Relaxed surfaces of La3Al5O12 (Ia-3d)

Miller indices refer to the conventional cell with roughly a = 12.5 Å. A slab's termination, or an adsorbate's site, needn't be the most stable one. Unless it was free, the lattice is the bulk crystal's, which may come from another functional.

A (110) slab (40 Al, 24 La and 96 O atoms), relaxed in r2SCAN:
160
Lattice="10.7388 0 0 -3.5796 10.1247 0 0 0 33.1764" pbc="T T F"
O 5.783 8.782 7.863
O 7.229 5.804 8.087
O 1.76 9.952 8.222
Al 6.086 7.168 8.294
O 0.395 0.887 8.405
La -1.28 5.588 8.67
O 4.576 6.298 8.703
Al 9.644 0.106 8.766
O 8.189 1.134 8.757
La 2.657 5.264 8.932
O -1.679 7.831 8.892
Al 6.499 0.775 9.041
O 3.059 1.803 9.033
La -0.038 9.461 9.323
Al 1.346 1.886 9.362
O 0.984 3.652 9.432
O 0.737 6.587 9.413
O 5.952 2.429 9.6
O 6.416 7.414 10.064
Al 4.28 2.346 10.171
La 6.2 4.922 10.206
Al -2.65 7.697 10.346
O 3.942 4.039 10.589
O 6.038 10.077 10.648
O 8.457 5.977 10.706
O 3.034 10.104 10.7
La 4.354 8.153 10.956
La 8.281 1.888 11.126
O 1.024 1.72 11.172
Al 0.663 3.48 11.2
O -1.026 3.816 11.183
O 2.677 6.269 11.158
Al 1.014 6.844 11.154
O 4.159 1.078 11.369
O -2.252 8.985 11.425
O 0.842 8.567 11.459
O 7.274 3.952 12.162
O 5.137 6.055 12.157
Al 7.109 9.972 12.187
Al 1.848 10.103 12.213
Al 3.552 5.009 12.276
Al 8.885 5.059 12.277
O -0.117 6.122 12.33
O 1.863 4.013 12.384
O 6.565 1.399 12.909
O 5.966 8.612 12.856
O 9.679 1.287 13.079
O 2.931 8.734 13.101
La 2.604 1.801 13.157
O 4.514 3.587 13.192
O 7.939 6.437 13.227
Al 6.244 3.09 13.323
Al 6.203 6.909 13.302
La -0.815 8.256 13.279
O 4.254 0.075 13.791
O -2.484 9.999 13.788
O -1.323 4.159 13.898
O 3.069 5.887 13.915
Al 9.836 2.495 14.406
Al 2.683 7.554 14.416
La 4.474 10.066 14.366
La 0.869 5.041 14.484
O 0.788 2.671 14.913
O 6.647 3.523 15.01
O 5.818 6.53 15.009
O 0.99 7.4 14.954
Al 4.449 0.62 15.473
O 3.357 2.034 15.525
La 4.442 4.37 15.503
La 8.022 5.687 15.512
Al -2.701 9.457 15.477
O -1.621 8.036 15.578
O 8.757 1.859 15.672
O 3.737 8.192 15.703
O 6.156 0.956 15.889
O 6.338 9.09 15.89
O 2.25 4.404 16.51
O -0.518 5.678 16.515
Al 1.772 2.499 16.562
Al 7.133 2.491 16.579
Al -0.018 7.562 16.614
Al 5.344 7.553 16.598
O 1.272 0.615 16.661
O 0.461 9.466 16.666
O 8.128 4.028 17.286
O 4.366 6.018 17.287
O 5.527 3.13 17.474
O 6.967 6.921 17.504
O 0.169 2.974 17.599
La 9.812 0.624 17.664
Al -0.912 4.395 17.7
Al 2.659 5.682 17.704
O 1.567 7.096 17.652
La 2.652 9.432 17.673
O 7.608 1.468 18.168
O 2.779 2.338 18.223
O 4.858 8.586 18.167
O -1.002 7.734 18.264
La -0.92 10.104 18.693
Al 4.473 2.492 18.76
La 6.264 5.003 18.811
Al 8.046 7.557 18.77
O 4.858 0.825 19.262
O -3.112 9.222 19.278
O -0.695 4.937 19.388
O 2.464 5.137 19.385
O 9.729 1.374 19.949
Al 7.993 1.847 19.875
La 0.975 3.193 19.898
Al 4.454 8.153 19.853
La 0.814 6.863 20.019
O 2.724 8.649 19.984
O 4.721 3.671 20.075
O 7.889 6.349 20.098
O 7.756 3.55 20.321
O 4.775 6.461 20.267
O 1.673 1.06 20.847
O 0.073 9.075 20.793
Al 1.763 10.071 20.901
Al 7.095 10.121 20.899
O 6.927 0.993 21.019
Al 8.899 4.909 20.989
Al 3.638 5.041 20.964
O 5.484 9.014 21.014
O 2.632 3.505 21.718
O -0.462 3.923 21.751
O 2.37 6.141 21.808
O 4.466 1.206 22.019
Al 2.803 1.781 22.023
O -0.766 6.783 22.005
Al -1.126 8.542 21.976
O -2.816 8.879 21.993
La 6.491 6.95 22.051
La 6.144 3.091 22.221
O 10.247 0.914 22.47
O 4.824 5.042 22.476
O 7.828 5.015 22.529
O 2.153 9.102 22.588
Al -0.86 2.634 22.83
Al 2.49 7.408 23.005
La 4.41 9.984 22.971
O 8.206 2.351 23.112
O 4.162 7.491 23.576
O -0.806 8.715 23.744
O 2.527 1.524 23.764
Al -0.444 6.948 23.815
La 1.751 4.398 23.853
Al 4.71 5.837 24.135
O 1.269 6.865 24.143
La 4.447 0.201 24.245
O 0.111 2.769 24.285
Al 7.854 5.168 24.411
O 6.399 6.196 24.42
La 0.51 0.526 24.507
O 6.366 1.235 24.474
O -1.394 5.949 24.771
Al 7.875 2.105 24.883
O 3.55 4.89 24.954
O 9.019 0.742 25.09
O 7.573 3.72 25.313

A (110) slab (60 Al, 36 La and 144 O atoms), relaxed in r2SCAN:
240
Lattice="10.7388 0 0 -3.5796 10.1247 0 0 0 41.9446" pbc="T T F"
O 5.796 8.793 7.861
O 7.234 5.815 8.088
O 1.763 9.966 8.221
Al 6.091 7.179 8.294
O 0.399 0.903 8.406
La -1.274 5.598 8.674
O 4.58 6.311 8.702
Al 9.649 0.119 8.764
O 8.192 1.143 8.754
La 2.663 5.275 8.933
O -1.672 7.842 8.893
Al 6.502 0.787 9.041
O 3.063 1.816 9.036
La -0.034 9.473 9.325
Al 1.351 1.9 9.365
O 0.99 3.666 9.436
O 0.744 6.597 9.414
O 5.956 2.441 9.602
O 6.42 7.425 10.064
Al 4.285 2.357 10.175
La 6.205 4.935 10.207
Al -2.646 7.709 10.346
O 3.948 4.051 10.591
O 6.042 10.091 10.646
O 8.462 5.99 10.707
O 3.038 10.117 10.699
La 4.358 8.167 10.956
La 8.286 1.901 11.124
O 1.027 1.732 11.175
Al 0.668 3.493 11.205
O -1.022 3.83 11.181
O 2.683 6.281 11.159
Al 1.02 6.854 11.155
O 4.163 1.088 11.371
O -2.247 9.002 11.421
O 0.849 8.578 11.458
O 7.28 3.965 12.163
O 5.141 6.067 12.157
Al 7.114 9.988 12.185
Al 1.854 10.116 12.215
Al 3.557 5.022 12.277
Al 8.892 5.072 12.277
O -0.111 6.131 12.329
O 1.868 4.026 12.388
O 6.57 1.412 12.907
O 5.971 8.627 12.852
O 9.685 1.302 13.077
O 2.938 8.747 13.1
La 2.609 1.812 13.161
O 4.52 3.597 13.192
O 7.944 6.452 13.224
Al 6.251 3.102 13.323
Al 6.207 6.924 13.299
La -0.811 8.27 13.271
O 4.259 0.088 13.798
O -2.477 10.013 13.79
O -1.313 4.172 13.9
O 3.073 5.899 13.92
Al 9.843 2.506 14.409
Al 2.689 7.57 14.418
La 4.482 10.082 14.364
La 0.876 5.053 14.491
O 0.797 2.676 14.91
O 0.988 7.421 14.935
O 6.651 3.538 15.01
O 5.821 6.542 15.004
Al 4.45 0.63 15.482
O 3.359 2.042 15.532
La 4.448 4.371 15.498
La 8.028 5.71 15.507
Al -2.689 9.473 15.481
O -1.608 8.053 15.572
O 8.76 1.87 15.672
O 3.747 8.212 15.702
O 6.16 0.977 15.889
O 6.346 9.104 15.883
O 2.26 4.395 16.518
O -0.512 5.699 16.518
Al 1.776 2.49 16.566
Al 7.144 2.508 16.579
Al -0.014 7.596 16.592
Al 5.349 7.569 16.589
O 1.286 0.614 16.682
O 0.469 9.484 16.687
O 8.12 4.052 17.274
O 4.377 6.024 17.28
O 5.52 3.129 17.486
O 6.974 6.952 17.486
O 0.149 2.974 17.571
O 1.608 7.112 17.584
La 9.829 0.603 17.678
Al -0.918 4.407 17.689
Al 2.675 5.677 17.694
La 2.669 9.484 17.678
O 7.634 1.49 18.173
O 4.869 8.595 18.178
O 2.761 2.332 18.252
O -0.997 7.753 18.267
Al 4.459 2.508 18.783
La 6.247 5.038 18.781
Al 8.038 7.576 18.783
La -0.91 10.106 18.786
O 4.868 0.846 19.298
O -3.11 9.24 19.293
O -0.678 4.921 19.385
O 2.437 5.16 19.388
Al 8.04 1.88 19.872
La 0.883 3.142 19.868
La 0.88 6.944 19.878
Al 4.457 8.206 19.874
O 9.746 1.351 19.978
O 2.753 8.736 19.982
O 4.691 3.722 20.076
O 7.806 6.361 20.072
O 7.805 3.606 20.278
O 4.69 6.479 20.279
O 1.605 1.073 20.883
O 0.155 9.015 20.884
Al 3.564 5.041 20.974
Al 8.934 5.041 20.97
Al 1.774 10.106 20.973
Al 7.144 10.106 20.972
O 6.975 1.073 21.062
O 5.524 9.015 21.061
O 2.435 3.606 21.667
O -0.679 6.479 21.666
O -0.679 3.722 21.869
O 2.437 6.361 21.872
O 4.377 1.351 21.967
O -2.617 8.736 21.963
Al 2.671 1.88 22.073
La 6.253 3.142 22.077
La 6.25 6.944 22.066
Al -0.912 8.206 22.071
O 10.237 0.846 22.647
O 4.691 4.921 22.56
O 7.806 5.16 22.556
O 2.26 9.24 22.652
Al 9.829 2.508 23.161
La 0.878 5.038 23.164
Al 2.668 7.576 23.162
La 4.459 10.106 23.158
O 8.13 2.332 23.692
O 4.372 7.753 23.678
O 2.265 1.49 23.772
O -0.501 8.595 23.767
La 4.459 0.603 24.266
Al 4.452 4.407 24.256
Al 8.044 5.677 24.25
La -2.7 9.484 24.267
O 5.518 2.974 24.373
O 6.977 7.112 24.361
O 0.151 3.129 24.458
O 1.605 6.952 24.458
O 2.751 4.052 24.67
O -0.993 6.024 24.664
O 6.656 0.614 25.263
O 5.838 9.484 25.258
Al 1.774 2.508 25.366
Al 7.145 2.49 25.379
O 7.629 4.395 25.427
O 4.857 5.699 25.426
Al -0.02 7.569 25.356
Al 5.356 7.596 25.353
O 0.791 0.977 26.056
O 0.976 9.104 26.062
O -1.623 8.212 26.242
O 3.391 1.87 26.272
O 8.728 2.042 26.412
La -0.921 4.371 26.446
La 2.658 5.71 26.437
O 3.762 8.053 26.373
Al 9.819 0.63 26.462
Al 2.681 9.473 26.464
O 1.282 3.538 26.935
O 0.451 6.542 26.941
O 6.167 2.676 27.035
O 6.357 7.421 27.01
Al 4.473 2.506 27.535
La 6.245 5.053 27.453
Al 8.058 7.57 27.527
La -0.888 10.082 27.58
O 4.056 4.172 28.045
O 8.442 5.899 28.024
O 9.629 0.088 28.147
O 2.892 10.013 28.155
Al 0.881 3.102 28.622
Al 0.838 6.924 28.646
O 2.574 6.452 28.721
La 4.559 8.27 28.674
La 7.978 1.812 28.784
O -0.85 3.597 28.753
O -2.431 8.747 28.845
O 4.315 1.302 28.868
O 1.201 1.412 29.037
O 0.602 8.627 29.093
O 7.237 4.026 29.557
O 5.258 6.131 29.615
Al 8.926 5.022 29.667
Al 3.523 5.072 29.667
Al -3.515 10.116 29.73
O 1.911 3.965 29.781
O -0.229 6.067 29.788
Al 1.744 9.988 29.76
O 6.218 8.578 30.487
O 3.122 9.002 30.524
O 9.533 1.088 30.574
Al 6.037 3.493 30.74
O 6.396 1.732 30.77
La 2.916 1.901 30.821
O 4.347 3.83 30.764
O 8.052 6.281 30.785
Al 6.389 6.854 30.79
La -1.012 8.167 30.988
O 3.093 5.99 31.238
O -2.331 10.117 31.245
O 0.673 10.091 31.299
O -1.422 4.051 31.353
Al 2.724 7.709 31.599
La 0.835 4.935 31.737
Al 9.654 2.357 31.77
O 1.05 7.425 31.88
O 0.587 2.441 32.343
O 6.359 3.666 32.509
O 6.113 6.597 32.531
Al 6.72 1.9 32.58
La 5.335 9.473 32.62
Al 1.133 0.787 32.904
O 8.432 1.816 32.908
La 8.033 5.275 33.011
O 3.697 7.842 33.052
Al 4.28 0.119 33.181
O 2.823 1.143 33.19
O -0.789 6.311 33.243
La 4.095 5.598 33.271
O 5.768 0.903 33.539
Al 0.722 7.179 33.65
O 7.132 9.966 33.724
O 1.865 5.815 33.857
O 0.426 8.793 34.083

A (100) slab (40 Al, 24 La and 96 O atoms), relaxed in r2SCAN with the first 68 atoms held:
160
Lattice="12.4001 0 0 0 12.4001 0 0 0 28.0401" pbc="T T F"
O 10.576 0.426 11.916
O 1.824 5.774 11.916
O 8.024 6.626 11.916
O 4.376 11.975 11.916
O 0.554 1.824 12.044
O 11.846 4.376 12.044
O 5.646 8.024 12.044
O 6.755 10.576 12.044
Al 0 0 12.47
Al 6.2 0 12.47
La 3.1 1.55 12.47
Al 9.3 1.55 12.47
Al 3.1 4.65 12.47
La 9.3 4.65 12.47
Al 0 6.2 12.47
Al 6.2 6.2 12.47
La 3.1 7.75 12.47
Al 9.3 7.75 12.47
Al 3.1 10.85 12.47
La 9.3 10.85 12.47
O 5.646 1.824 12.896
O 6.755 4.376 12.896
O 0.554 8.024 12.896
O 11.846 10.576 12.896
O 8.024 0.426 13.025
O 4.376 5.774 13.025
O 10.576 6.626 13.025
O 1.824 11.975 13.025
O 9.855 2.674 13.746
O 2.546 3.526 13.746
O 8.746 8.875 13.746
O 3.655 9.726 13.746
La 0 3.1 14.02
Al 6.2 3.1 14.02
Al 0 9.3 14.02
La 6.2 9.3 14.02
O 11.975 0.554 14.294
O 0.426 5.646 14.294
O 6.626 6.755 14.294
O 5.774 11.846 14.294
O 3.526 1.276 15.016
O 8.875 4.924 15.016
O 2.674 7.476 15.016
O 9.726 11.124 15.016
O 7.476 2.546 15.144
O 4.924 3.655 15.144
O 11.124 8.746 15.144
O 1.276 9.855 15.144
La 1.55 0 15.57
Al 4.65 0 15.57
La 7.75 0 15.57
Al 10.85 0 15.57
Al 3.1 3.1 15.57
Al 9.3 3.1 15.57
Al 1.55 6.2 15.57
La 4.65 6.2 15.57
Al 7.75 6.2 15.57
La 10.85 6.2 15.57
Al 3.1 9.3 15.57
Al 9.3 9.3 15.57
O 1.276 2.546 15.996
O 11.124 3.655 15.996
O 4.924 8.746 15.996
O 7.476 9.855 15.996
O 9.726 1.276 16.125
O 2.674 4.924 16.125
O 8.875 7.476 16.125
O 3.526 11.124 16.125
La 12.248 3.265 7.826
O 5.713 6.519 8.129
O 6.637 11.974 8.123
O 0.359 1.077 8.194
O 11.965 5.525 8.183
Al 1.199 10.195 8.161
O 2.306 11.467 8.422
O 1.961 8.732 8.613
O 11.967 10.29 8.57
O 3.426 4.801 8.927
O 9.836 7.672 8.898
O 8.967 1.291 8.988
O 7.728 3.813 9.044
O 4.735 2.333 9.079
La 7.632 6.219 9.121
La 4.769 12.34 9.141
La 10.874 0.065 9.306
Al 7.779 12.381 9.321
Al 1.454 0.312 9.375
Al 4.679 6.008 9.376
La 1.576 6.093 9.364
Al 10.848 6.285 9.387
Al 3.22 3.1 9.608
Al 9.218 3.086 9.624
O 11.084 2.673 9.714
O 1.209 3.606 9.663
Al 3.365 9.025 9.689
Al 9.08 9.104 9.665
O 9.018 10.952 9.698
O 4.863 9.848 9.795
O 9.822 4.972 9.931
O 7.444 8.654 9.871
O 2.61 1.39 10.007
O 3.578 7.301 10.046
O 12.061 6.85 10.622
O 0.422 11.927 10.642
O 6.684 0.485 10.656
La 6.233 3.068 10.693
O 5.81 5.573 10.673
Al 12.386 3.105 10.916
Al 6.174 9.298 10.857
La 12.369 9.321 10.881
O 2.499 9.716 11.161
O 8.751 2.675 11.285
O 3.654 3.546 11.274
O 9.947 8.894 11.253
O 5.749 0.563 16.79
O 6.652 5.637 16.791
O 0.44 6.759 16.77
O 11.959 11.841 16.77
La 6.2 3.101 17.033
Al 6.2 9.3 17.097
Al 0 3.1 17.255
La 0.001 9.3 17.336
O 2.563 8.897 17.417
O 9.837 9.704 17.416
O 3.787 2.738 17.454
O 8.615 3.462 17.453
O 4.386 6.539 18.138
O 8.015 12.062 18.136
O 11.803 1.755 18.281
O 0.598 4.444 18.281
O 6.568 8.038 18.276
O 5.832 10.562 18.275
Al 6.194 6.21 18.435
Al 6.207 12.39 18.435
O 2.253 0.739 18.5
O 10.15 5.462 18.499
Al 0.29 6.222 18.487
Al 12.108 12.377 18.487
Al 3.184 7.768 18.658
Al 9.216 10.832 18.657
La 9.312 1.642 18.787
La 3.088 4.559 18.787
La 9.374 7.659 18.758
La 3.026 10.943 18.758
Al 3.744 1.552 18.911
Al 8.658 4.648 18.909
O 11.693 7.643 18.889
O 0.707 10.959 18.888
O 6.696 1.674 18.984
O 5.705 4.527 18.985
O 1.922 6.629 19.159
O 10.478 11.972 19.16
O 4.69 0.107 19.371
O 7.712 6.093 19.369
O 3.975 8.831 19.84
O 8.425 9.77 19.839
Al 6.201 3.1 19.933
O 4.385 2.729 20.132
O 8.018 3.471 20.13
La 6.2 9.301 20.167

A (310) slab (60 Al, 36 La and 144 O atoms), relaxed in r2SCAN with the first 101 atoms held:
240
Lattice="12.4001 0 0 -6.2001 19.6063 0 0 0 28.7901" pbc="T T F"
O -1.824 9.412 12.143
O -4.924 19.378 12.061
La 3.1 3.431 12.232
Al 9.3 3.431 12.232
La 0 18.136 12.232
Al 6.2 18.136 12.232
O 7.476 0.579 12.33
O 3.526 12.622 12.316
O 5.646 2.941 12.357
O 8.024 10.464 12.493
O 2.546 17.742 12.549
O 0.554 3.748 12.626
Al 3.1 0 12.722
Al 9.3 0 12.722
O 0.426 7.898 12.671
Al 0 9.803 12.722
Al 6.2 9.803 12.722
O -2.674 13.674 12.667
O 2.674 5.933 12.777
O -0.426 11.709 12.772
O -0.554 15.858 12.818
O 9.855 1.865 12.895
O 4.376 9.143 12.95
O 8.875 6.985 13.128
O 6.755 16.666 13.087
O 4.924 19.027 13.113
La 0 1.47 13.212
Al 6.2 1.47 13.212
La -3.1 16.175 13.212
Al 3.1 16.175 13.212
O 1.824 10.195 13.301
O 4.924 0.228 13.382
O 5.774 14.13 13.58
O 2.546 1.596 13.702
O 8.746 4.286 13.702
Al -1.55 12.744 13.702
La 1.55 12.744 13.702
Al 4.65 12.744 13.702
La 7.75 12.744 13.702
O 5.774 11.358 13.824
O -1.276 5.653 14.022
O 1.824 15.294 14.103
Al 0 4.411 14.192
La 6.2 4.411 14.192
Al 3.1 9.313 14.192
La 9.3 9.313 14.192
O 4.924 6.461 14.291
O 6.755 8.823 14.317
O -3.526 18.504 14.277
O 3.655 4.017 14.509
O 4.376 16.346 14.454
O -0.554 9.63 14.586
O -0.426 13.78 14.632
O 2.674 19.556 14.627
Al 3.1 5.882 14.682
Al 9.3 5.882 14.682
O -2.674 11.814 14.738
Al 0 15.685 14.682
Al 6.2 15.685 14.682
O 0.426 17.591 14.733
O 6.755 2.134 14.778
O 2.546 7.747 14.855
O -4.376 15.024 14.911
O -0.554 2.941 15.047
O 1.276 5.303 15.074
O 3.526 12.867 15.088
Al 3.1 2.451 15.173
La 9.3 2.451 15.173
La 0 7.352 15.173
Al 6.2 7.352 15.173
O 7.476 6.11 15.343
O -1.824 16.077 15.261
O 0.426 0.406 15.54
O 9.855 7.477 15.663
O 3.655 10.168 15.663
Al -4.65 18.626 15.663
La -1.55 18.626 15.663
Al 1.55 18.626 15.663
La 4.65 18.626 15.663
O 6.626 17.24 15.785
O 1.276 11.535 15.982
O 4.376 1.569 16.064
O 9.726 4.779 16.237
Al 0 10.293 16.153
La 6.2 10.293 16.153
Al -3.1 15.195 16.153
La 3.1 15.195 16.153
O 7.476 12.343 16.252
O 5.646 14.705 16.278
O 1.824 2.621 16.415
O 8.746 9.899 16.47
O 0.554 15.512 16.547
O 6.626 0.055 16.592
Al 0 1.961 16.643
Al 6.2 1.961 16.643
O 3.526 5.831 16.588
Al -3.1 11.764 16.643
Al 3.1 11.764 16.643
O 5.774 3.866 16.694
O 5.646 8.015 16.739
O 2.674 17.696 16.698
O 10.075 6.259 8.028
O 7.744 7.665 8.12
La -0.029 6.208 8.284
La -3.132 11.217 8.303
O 3.622 1.203 8.451
O 2.688 6.167 8.461
O 1.111 8.382 8.487
O -0.907 10.654 8.536
O 1.543 18.261 8.717
O 9.724 1.901 8.848
O 7.052 11.601 8.77
O 11.98 0.023 8.903
O -0.551 4.196 9.006
Al 9.351 7.648 8.981
Al 2.733 7.892 9
O 3.842 9.245 8.987
O -1.602 16.975 8.96
La 9.441 4.214 9.075
O 7.029 4.653 9.09
Al 6.982 6.353 9.053
La 6.157 9.242 9.189
Al -0.083 17.719 9.201
La 1.725 1.408 9.319
Al -0.136 9.271 9.348
O -4.225 17.971 9.252
Al 3.145 4.852 9.451
O 5.487 7.061 9.506
Al 6.573 18.267 9.492
O -1.32 7.973 9.563
O 8.902 9.453 9.692
La 7.723 1.082 9.772
Al 10.877 1.078 9.85
O 5.827 2.331 9.817
Al 4.627 1.07 9.86
O 2.384 12.279 9.928
O 1.949 3.706 9.994
O -0.504 19.256 10.039
Al -2.922 17.102 10.079
La 0.065 12.24 10.186
Al 6.248 12.234 10.222
O 4.925 13.468 10.163
La 3.012 17.344 10.185
O 8.583 6.655 10.326
O 0.648 16.582 10.449
O 4.456 4.637 10.523
O -2.679 11.927 10.453
O -1.259 14.198 10.454
O -0.335 2.073 10.717
Al 6.289 3.88 10.715
O -3.62 15.52 10.739
O 5.638 17.426 10.653
O 9.768 -0.001 10.815
Al -0.074 3.971 10.784
O 0.447 5.835 10.825
O 2.61 7.736 10.775
O 0.533 9.994 10.842
Al 3.139 13.6 10.907
Al -2.99 13.761 10.929
O 8.081 3.218 10.989
La 3.112 10.345 11.057
O 5.654 10.767 11.05
O 7.509 13.211 11.096
O 3.39 1.146 11.155
Al -3.096 10.307 11.245
O 10.54 4.349 11.325
Al -0.014 15.147 11.288
La 6.13 15.092 11.315
O 1.324 14.023 11.408
O 3.617 15.378 11.611
O 6.677 8.312 11.663
O -2.532 17.936 11.682
La -1.565 6.8 11.785
Al 1.523 6.841 11.822
La 4.674 6.939 11.821
O 6.616 5.471 11.865
Al 7.686 6.869 11.86
O -2.625 13.628 16.845
O 10.534 1.169 16.887
O 0.685 8.819 16.902
O -1.284 11.181 16.989
O -3.559 18.831 16.975
La 3.216 8.271 17.112
Al 6.232 13.244 17.122
Al 9.268 8.275 17.218
O 8.039 2.265 17.278
O 4.914 12.087 17.326
La -0.013 13.164 17.435
O -0.391 3.517 17.576
La 1.582 4.778 17.63
Al 10.865 4.843 17.644
O -0.335 6.265 17.6
O 2.527 13.446 17.621
Al 4.689 4.906 17.656
O -3.599 16.072 17.696
La 7.847 5.039 17.876
O -1.312 17.51 17.868
Al 9.158 1.149 17.964
O 7.95 7.462 18.035
Al -0.121 16.208 18.072
La 6.289 16.152 18.139
O 0.579 1.065 18.242
O -1.704 8.448 18.207
O 2.749 10.649 18.153
La 3.226 1.594 18.288
O 4.906 18.227 18.301
O 5.583 1.58 18.395
Al 0.035 7.913 18.369
Al -3.12 17.845 18.404
O 5.752 6.017 18.526
Al 6.195 7.842 18.455
O -3.464 11.75 18.528
O 6.92 14.041 18.53
Al 2.875 17.638 18.49
O 3.523 3.924 18.564
O 6.563 9.717 18.61
O 3.616 15.85 18.605
Al -6.048 19.127 18.724
O 9.738 4.749 18.932
O -0.955 14.862 18.86
O 1.19 17.096 18.909
O 2.557 19.412 18.948
O 1.897 7.243 18.961
La -3.227 13.983 19.102
Al 3.192 14.189 19.067
O -4.881 17.921 19.148
La -0.094 19.223 19.196
O 4.501 8.246 19.317
O 0.406 11.883 19.394
O -2.427 19.15 19.45
Al 1.532 10.552 19.474
O 0.401 9.169 19.588
La -1.612 10.34 19.588
Al 7.747 10.692 19.564
La 4.722 11.19 19.864
Al 2.916 8.245 20
O 3.733 13.23 20.291
O 6.732 11.803 20.394
O 8.911 9.852 20.494
O 2.672 9.808 20.693
